Relaxed structures from a DFT study of O on N's site in YAl3N4 (Cm)

They can include metastable forms and reference structures, such as a clean host or a free molecule. Learned potentials proposed many of the starting structures, and made any amorphous part.

A periodic cell (Al27N35OY9, net moment 1 μB), relaxed in HSE06:
72
Lattice="0 -9.8123 0 9.1326 0 5.0285 -8.6343 -4.9061 5.0669" pbc="T T T"
N 0.119 -4.908 1.348
N 0.123 -8.139 1.365
N 0.125 -1.673 1.363
Al 1.825 -8.155 2.104
Al 1.832 -4.905 2.085
Al 1.826 -1.655 2.105
Al -1.36 -8.172 2.464
Al -1.357 -4.91 2.465
Al -1.358 -1.649 2.462
N -1.214 -9.817 3.432
N 4.751 -8.207 3.379
N 4.707 -4.909 3.415
N 4.752 -1.612 3.378
N -1.261 -6.539 3.487
N -1.26 -3.281 3.486
N -4.631 -13.007 3.918
N -4.633 -6.61 3.92
N -4.628 -9.809 3.955
N 1.283 -8.162 3.975
N 1.263 -4.904 3.957
N 1.285 -1.643 3.976
Al 6.359 -8.19 4.45
Al 6.315 -4.904 4.449
Al 6.36 -1.619 4.449
Al -5.523 -11.425 4.459
Al 0.396 -9.81 4.467
Al -5.522 -8.195 4.461
Al 0.382 -6.54 4.489
Al -5.409 -4.903 4.497
Al 0.384 -3.268 4.488
Y -2.701 -9.811 5.037
Y 3.243 -8.183 5.006
Y 3.204 -4.907 5.024
Y 3.245 -1.632 5.005
Y -2.759 -6.457 5.086
Y -8.519 -4.904 5.129
Y -2.76 -3.354 5.083
N 3.364 -6.554 6.347
N 3.364 -3.261 6.347
N -2.576 -11.48 6.362
N 3.347 -9.814 6.359
N -2.575 -8.145 6.361
N -5.827 -11.443 6.531
N 0.083 -9.811 6.5
N -5.827 -8.179 6.532
N 6.022 -8.182 6.473
N 0.128 -6.537 6.533
N 6.022 -4.906 6.49
N 0.128 -3.271 6.531
N 6.023 -1.629 6.474
N -5.89 -4.905 6.566
O -2.365 -4.904 6.581
Al -0.867 -11.452 7.124
Al 5.055 -9.812 7.113
Al -0.865 -8.17 7.123
Al 5.066 -6.559 7.108
Al 5.066 -3.251 7.106
Al -0.691 -4.904 7.234
Al -4.045 -11.449 7.491
Al 1.867 -9.815 7.475
Al -4.044 -8.181 7.489
Al 1.927 -6.555 7.508
Al -4.07 -4.909 7.469
Al 1.926 -3.265 7.507
N 1.991 -11.437 8.478
N 1.992 -8.195 8.48
N 2.047 -4.909 8.483
N -1.431 -11.441 8.992
N -1.43 -8.178 8.99
N -1.326 -4.904 9.059
Y 0.495 -11.445 10.083
Y 0.495 -8.184 10.084

A periodic cell (Al27N35OY9, charge +1), relaxed in DD-RSH-CAM:
72
Lattice="0 -9.8123 0 9.1326 0 5.0285 -8.6343 -4.9061 5.0669" pbc="T T T"
Y 0.009 -9.813 0.022
N 0.154 -8.17 1.347
N 0.138 -4.908 1.344
N 0.154 -1.645 1.347
Al 1.856 -8.161 2.09
Al 1.845 -4.905 2.085
Al 1.856 -1.65 2.09
Al -1.338 -4.908 2.449
Al -1.327 -8.178 2.456
Al -1.327 -1.638 2.455
N -1.205 -9.814 3.437
N 4.731 -8.185 3.405
N 4.718 -4.907 3.418
N 4.732 -1.629 3.405
N -1.234 -6.543 3.465
N -1.234 -3.274 3.466
N -4.625 -9.811 3.961
N 1.301 -8.17 3.963
N -4.604 -6.535 3.98
N 1.289 -4.905 3.959
N -4.604 -3.273 3.979
N 1.3 -1.64 3.963
Al 6.327 -4.905 4.445
Al -5.516 -11.444 4.475
Al 0.408 -9.812 4.461
Al -5.514 -8.179 4.475
Al 6.334 -8.168 4.452
Al 0.402 -6.54 4.458
Al -5.525 -4.905 4.462
Al 0.402 -3.271 4.458
Al 6.334 -1.642 4.453
Y -2.7 -9.812 5.037
Y 3.234 -8.173 5.038
Y 3.223 -4.908 5.037
Y 3.234 -1.643 5.038
Y -8.623 -11.447 5.062
Y -8.622 -8.18 5.062
Y -2.699 -6.515 5.075
Y -2.7 -3.301 5.074
N -2.57 -11.47 6.365
N 3.357 -9.814 6.366
N -2.569 -8.155 6.367
N 3.358 -6.54 6.385
N 3.357 -3.276 6.384
N -5.816 -11.444 6.526
N 0.097 -9.812 6.512
N -5.816 -8.18 6.526
N 6.029 -8.175 6.49
N 0.072 -6.525 6.514
N -5.778 -4.905 6.525
O -2.546 -4.907 6.489
N 6.029 -4.906 6.497
N 0.072 -3.287 6.514
N 6.029 -1.637 6.491
Al -0.865 -11.44 7.135
Al 5.06 -9.812 7.117
Al -0.864 -8.184 7.136
Al 5.069 -6.539 7.123
Al 5.068 -3.274 7.122
Al -0.791 -4.906 7.192
Al -4.045 -11.441 7.495
Al 1.889 -9.814 7.491
Al -4.045 -8.185 7.495
Al 1.888 -6.545 7.5
Al 1.888 -3.27 7.499
Al -4.073 -4.907 7.558
N 2.005 -11.451 8.48
N 2.006 -8.176 8.481
N 1.987 -4.908 8.49
N -1.418 -11.445 8.999
N -1.418 -8.176 8.999
N -1.413 -4.905 8.998

A periodic cell (Al27N35OY9, net moment 1 μB), relaxed in DD-RSH-CAM:
72
Lattice="0 -9.8123 0 9.1326 0 5.0285 -8.6343 -4.9061 5.0669" pbc="T T T"
Y 0.008 -6.536 0.018
Y 0.007 -3.279 0.018
N 0.163 -8.19 1.339
N 0.163 -1.625 1.339
N 0.121 -4.907 1.372
Al 1.864 -8.168 2.085
Al 1.837 -4.905 2.095
Al 1.864 -1.642 2.085
Al -1.321 -8.203 2.453
Al -1.369 -4.91 2.503
Al -1.32 -1.617 2.453
N -1.203 -9.816 3.442
N 4.731 -8.188 3.422
N -1.207 -6.598 3.444
N 4.713 -4.908 3.416
N -1.206 -3.224 3.444
N 4.732 -1.627 3.422
N -4.633 -13.045 3.947
N -4.633 -6.576 3.949
N -4.619 -9.81 3.974
N 1.309 -8.177 3.96
N 1.284 -4.904 3.966
N 1.309 -1.631 3.959
Al -5.48 -4.905 4.441
Al 6.321 -4.905 4.446
Al -5.518 -11.431 4.472
Al 0.406 -9.811 4.462
Al -5.518 -8.191 4.473
Al 6.337 -8.172 4.46
Al 0.399 -6.548 4.462
Al 0.4 -3.262 4.463
Al 6.338 -1.637 4.46
Y 3.235 -8.182 5.04
Y -2.711 -6.486 4.993
Y 3.222 -4.908 5.033
Y -2.713 -3.323 4.991
Y 3.235 -1.633 5.039
Y -2.685 -9.812 5.068
Y -8.599 -4.907 5.061
N -2.569 -11.489 6.387
N 3.35 -9.814 6.387
N -2.569 -8.135 6.385
N 3.35 -6.547 6.372
N 3.35 -3.269 6.371
N -5.823 -11.443 6.53
N 0.087 -9.811 6.509
N -5.823 -8.18 6.531
N 6.025 -8.182 6.486
N 0.085 -6.525 6.524
N -5.761 -4.906 6.526
O -2.538 -4.905 6.535
N 6.006 -4.906 6.477
N 0.087 -3.284 6.524
N 6.026 -1.63 6.486
Al -0.878 -11.455 7.14
Al 5.058 -9.813 7.131
Al -0.878 -8.168 7.14
Al 5.059 -6.545 7.111
Al 5.06 -3.267 7.11
Al -0.814 -4.904 7.178
Al -4.034 -11.452 7.495
Al 1.866 -9.815 7.494
Al -4.034 -8.176 7.495
Al 1.891 -6.551 7.501
Al 1.892 -3.267 7.501
Al -4.047 -4.908 7.554
N 1.99 -11.445 8.489
N 1.989 -8.185 8.489
N 2.021 -4.909 8.476
N -1.414 -11.447 9.015
N -1.416 -8.174 9.014
N -1.402 -4.904 9.011

A periodic cell (Al27N35OY9, charge -1), relaxed in DD-RSH-CAM:
72
Lattice="0 -9.8123 0 9.1326 0 5.0285 -8.6343 -4.9061 5.0669" pbc="T T T"
N 0.061 -8.134 1.325
N 0.062 -1.683 1.325
N 0.149 -4.907 1.351
N 2.45 -9.811 1.648
Al 1.717 -8.146 2.14
Al 1.853 -4.905 2.09
Al 1.718 -1.664 2.139
Al 4.238 -9.813 2.411
Al -1.381 -8.175 2.447
Al -1.38 -1.644 2.449
Al -1.325 -4.91 2.473
N -1.214 -9.815 3.442
N 4.724 -8.23 3.359
N 4.715 -4.907 3.419
N 4.725 -1.583 3.362
N -1.232 -6.554 3.454
N -1.232 -3.267 3.456
N -4.554 -13.009 3.924
N -4.55 -6.617 3.925
N -4.603 -9.813 3.957
N 1.258 -8.149 4
N 1.299 -4.903 3.964
N 1.257 -1.658 3.998
Al 6.361 -8.217 4.386
Al 6.329 -4.904 4.448
Al 6.361 -1.591 4.387
Al -5.47 -11.449 4.467
Al 0.395 -9.81 4.474
Al -5.47 -8.175 4.467
Al 0.386 -6.519 4.503
Al 0.386 -3.29 4.504
Al -5.316 -4.907 4.575
Y 3.233 -8.172 5.017
Y 3.231 -4.908 5.042
Y 3.228 -1.648 5.016
Y -2.692 -9.811 5.052
Y -2.623 -6.453 5.145
Y -8.519 -4.907 5.086
Y -2.626 -3.355 5.143
O -3.916 -4.905 5.822
N 3.356 -9.816 6.35
N -2.532 -11.461 6.4
N -2.533 -8.161 6.4
N 3.409 -6.553 6.355
N 3.412 -3.265 6.355
N -5.826 -11.456 6.547
N 0.122 -9.811 6.534
N -5.825 -8.166 6.547
N 6.019 -8.2 6.451
N 6.056 -4.907 6.487
N 0.233 -3.212 6.548
N 6.025 -1.613 6.455
N 0.23 -6.596 6.551
Al -0.704 -4.904 7.02
Al -0.817 -11.442 7.143
Al 5.063 -9.814 7.103
Al -0.817 -8.18 7.143
Al 5.102 -6.563 7.125
Al 5.104 -3.251 7.125
Al -4.037 -11.459 7.49
Al 1.915 -9.816 7.502
Al -4.036 -8.168 7.491
Al 1.989 -6.554 7.535
Al 1.992 -3.265 7.535
N 2.046 -11.438 8.505
N 2.045 -8.195 8.503
N 2.133 -4.91 8.52
N -1.323 -4.904 8.934
N -1.419 -11.446 8.998
N -1.42 -8.173 8.998
Y 0.511 -11.43 10.076
Y 0.511 -8.197 10.076

A periodic cell (Al27N35OY9, net moment 1 μB), relaxed in DD-RSH-CAM:
72
Lattice="0 -9.8123 0 9.1326 0 5.0285 -8.6343 -4.9061 5.0669" pbc="T T T"
N 0.125 -4.908 1.342
N 0.135 -8.157 1.357
N 0.135 -1.657 1.357
Al 1.833 -8.158 2.109
Al 1.83 -4.906 2.093
Al 1.834 -1.654 2.109
Al -1.345 -8.173 2.463
Al -1.351 -4.906 2.456
Al -1.345 -1.638 2.463
N -1.218 -9.812 3.439
N 4.747 -8.195 3.398
N 4.712 -4.904 3.422
N 4.748 -1.611 3.396
N -1.255 -6.536 3.477
N -1.254 -3.276 3.476
N -4.633 -12.999 3.909
N -4.635 -6.625 3.91
N -4.627 -9.811 3.956
N 1.28 -8.166 3.979
N 1.269 -4.907 3.965
N 1.281 -1.645 3.979
Al -5.522 -11.424 4.448
Al -5.522 -8.201 4.449
Al 6.356 -8.188 4.45
Al 6.322 -4.907 4.444
Al 6.357 -1.625 4.449
Al 0.39 -9.812 4.466
Al 0.379 -6.54 4.481
Al -5.388 -4.907 4.478
Al 0.38 -3.274 4.481
Y -2.708 -9.813 5.048
Y 3.232 -8.184 5.01
Y 3.205 -4.908 5.025
Y 3.234 -1.632 5.009
Y -2.766 -6.464 5.064
Y -8.535 -4.907 5.105
Y -2.766 -3.348 5.062
N 3.361 -6.555 6.342
N 3.361 -3.261 6.342
N -2.579 -11.482 6.366
N 3.346 -9.815 6.359
N -2.579 -8.143 6.364
N -5.827 -11.441 6.538
N 0.076 -9.812 6.505
N -5.827 -8.183 6.539
N 6.028 -8.185 6.473
N 0.117 -6.533 6.535
N 6.019 -4.907 6.489
N 0.118 -3.281 6.534
N 6.028 -1.628 6.474
N -5.847 -4.906 6.579
O -2.403 -4.905 6.569
Al -0.875 -11.458 7.13
Al 5.053 -9.813 7.114
Al -0.875 -8.168 7.13
Al 5.062 -6.565 7.102
Al 5.062 -3.247 7.101
Al -0.735 -4.906 7.221
Al -4.04 -11.444 7.493
Al 1.869 -9.812 7.476
Al -4.039 -8.177 7.493
Al 1.929 -6.547 7.507
Al -4.049 -4.902 7.507
Al 1.929 -3.264 7.507
N 1.989 -11.433 8.478
N 1.988 -8.19 8.479
N 2.066 -4.905 8.49
N -1.419 -11.446 9.002
N -1.42 -8.178 9.002
N -1.338 -4.906 9.052
Y 0.502 -11.448 10.089
Y 0.5 -8.181 10.091
